Crystal record: LaAlOSe2 (P4/nmm)

This crystal was built from LaInOSe2 (P4/nmm; itself a constructed crystal) by replacing In by Al.

Structure relaxed by r2SCAN in the program VASP. Also run on that structure: the hybrid HSE06 (VASP). Relaxed separately: PBEsol (VASP) and the machine-learned potential MACE-MPA-0.

Computing times, on virtual CPUs of a shared Intel Xeon server
Method | k-points | One run
r2SCAN (VASP) | 6×6×2 | 4.9 min on 1 CPU
PBEsol (VASP) | 6×6×2 | 2.5 min on 1 CPU
MGGAC (VASP) | 6×6×2 | 4.5 min on 1 CPU
mBJ (VASP) | 6×6×2 | 28 min on 1 CPU
PBE0 (VASP) | 3×3×1 | 2.7 min on 1 CPU
HSE06 (VASP) | 3×3×1 | 3.1 min on 1 CPU
MACE-MPA-0 | n/a | under 1 s on 1 CPU
One run is the wall time to compute the 10-atom cell from scratch, at fixed geometry with those k-points, plus any analysis of its bands, orbitals and charges, which differs between methods.

A machine-learned potential finds that this structure, once disturbed, distorts and gains at least 62 meV per atom.

Band gap (eV): r2SCAN gives 1.68, HSE06 gives 2.21, PBEsol gives 1.13
Formation energy (eV/atom): r2SCAN gives −2.153, PBEsol gives −1.956, MACE-MPA-0 gives −1.977
Volume per atom (Å³): r2SCAN gives 21.12, PBEsol gives 20.54, MACE-MPA-0 gives 21.25
Harmonic-mean electron mass (m_e): r2SCAN gives 1.351, PBEsol gives 1.200
Harmonic-mean hole mass (m_e): r2SCAN gives 0.47, PBEsol gives 0.40

In r2SCAN the gap is nearly direct; the valence edge is mainly Se p; the conduction edge is mainly Se p and Al s. PBE0 typically makes a semiconductor's gap 0.5 eV too wide. The hybrid PBE0 in the program VASP disagrees on the band gap, giving 2.94 eV. mBJ in the program VASP disagrees on the harmonic-mean electron mass, giving 1.694 m_e.

At 0 K, MACE-MPA-0 finds it unstable, with imaginary vibration at the zone centre (down to 182i cm⁻¹).

Tetragonal, P4/nmm (No. 129, origin choice 1), with a = 4.025 Å, c = 13.034 Å
O 2a (0, 0, 0)
Se 2c (1/2, 0, 0.4172), 2c (0, 1/2, 0.2207)
Al 2c (0, 1/2, 0.3975)
La 2c (1/2, 0, 0.0963)

La has 4 O at 2.37 Å; Al has 6 Se at 2.30 to 2.86 Å.